Relaxed crystal structures

CsNa3O2 (C2/m), relaxed in r2SCAN:
{"group": "C2/m", "cell": {"a": 13.48, "b": 3.828, "c": 9.022, "beta": 100.97}, "sites": [["Cs", "4i", 0.1277, 0, 0.0672], ["Na", "4i", 0.0233, 0, 0.3603], ["Na", "4i", 0.6173, 0, 0.6974], ["Na", "4i", 0.3192, 0, 0.5765], ["O", "4i", 0.5362, 0, 0.2228], ["O", "4i", 0.1479, 0, 0.5795]]}

KNa3O2 (C2/m), relaxed in r2SCAN:
{"group": "C2/m", "cell": {"a": 13.954, "b": 3.721, "c": 8.703, "beta": 116.24}, "sites": [["K", "4i", 0.1106, 0, 0.0639], ["Na", "4i", 0.0076, 0, 0.3468], ["Na", "4i", 0.6446, 0, 0.7194], ["Na", "4i", 0.332, 0, 0.5831], ["O", "4i", 0.4879, 0, 0.1917], ["O", "4i", 0.1687, 0, 0.5965]]}

CsNa5O3 (Cmc21), relaxed in r2SCAN:
{"group": "Cmc2_1", "cell": {"a": 3.923, "b": 13.048, "c": 11.25}, "sites": [["Cs", "4a", 0, 0.8289, 0.745], ["Na", "4a", 0, 0.5753, 0.8452], ["Na", "4a", 0, 0.5088, 0.6267], ["Na", "4a", 0, 0.2154, 0.9542], ["Na", "4a", 0, 0.1739, 0.5778], ["Na", "4a", 0, 0.9919, 0.9473], ["O", "4a", 0, 0.0671, 0.7457], ["O", "4a", 0, 0.3911, 0.9603], ["O", "4a", 0, 0.3506, 0.5293]]}

CsNa3O2 (R3m), relaxed in r2SCAN:
{"group": "R3m", "cell": {"a": 3.897, "c": 26.268}, "sites": [["Cs", "3a", 0, 0, 0.592], ["Na", "3a", 0, 0, 0.3506], ["Na", "3a", 0, 0, 0.0779], ["Na", "3a", 0, 0, 0.8029], ["O", "3a", 0, 0, -0.0104], ["O", "3a", 0, 0, 0.4442]]}

CsNa3TiO4 (Cmcm), relaxed in r2SCAN:
{"group": "Cmcm", "cell": {"a": 7.473, "b": 9.484, "c": 8.243}, "sites": [["Cs", "4c", 0, 0.676, 0.25], ["Na", "4c", 0, 0.9769, 0.25], ["Na", "8e", 0.2243, 0, 0], ["Ti", "4c", 0, 0.2849, 0.25], ["O", "8g", 0.1958, 0.4034, 0.25], ["O", "8f", 0, 0.1647, 0.0758]]}

CsNaCO3 (C2221), relaxed in r2SCAN:
{"group": "C222_1", "cell": {"a": 6.492, "b": 9.47, "c": 6.747}, "sites": [["Cs", "4b", 0, 0.16, 0.25], ["Na", "4a", 0.384, 0, 0], ["C", "4b", 0, 0.7934, 0.25], ["O", "4b", 0, 0.6558, 0.25], ["O", "8c", 0.1547, 0.1388, 0.8227]]}

CsNa3BaO3 (Imm2), relaxed in r2SCAN:
{"group": "Imm2", "cell": {"a": 3.771, "b": 4.066, "c": 20.332}, "sites": [["Cs", "2a", 0, 0, 0.203], ["Ba", "2a", 0, 0, 0.8624], ["Na", "2b", 0, 0.5, 0.0803], ["Na", "2b", 0, 0.5, 0.5564], ["Na", "2b", 0, 0.5, 0.9587], ["O", "2a", 0, 0, -0.0042], ["O", "2a", 0, 0, 0.3622], ["O", "2a", 0, 0, 0.6334]]}

CsNa2PO4 (Cmcm), relaxed in r2SCAN:
{"group": "Cmcm", "cell": {"a": 7.767, "b": 8.405, "c": 7.979}, "sites": [["Cs", "4c", 0, 0.7137, 0.25], ["Na", "8e", 0.2077, 0, 0], ["P", "4c", 0, 0.2816, 0.25], ["O", "8g", 0.1624, 0.3903, 0.25], ["O", "8f", 0, 0.1743, 0.0926]]}

CsNa4LaO4 (P-3m1), relaxed in r2SCAN:
{"group": "P-3m1", "cell": {"a": 3.82, "c": 14.263}, "sites": [["La", "1a", 0, 0, 0], ["Cs", "1b", 0, 0, 0.5], ["O", "2d", "1/3", "2/3", 0.0805], ["O", "2d", "1/3", "2/3", 0.6587], ["Na", "2d", "1/3", "2/3", 0.3314], ["Na", "2d", "1/3", "2/3", 0.8107]]}
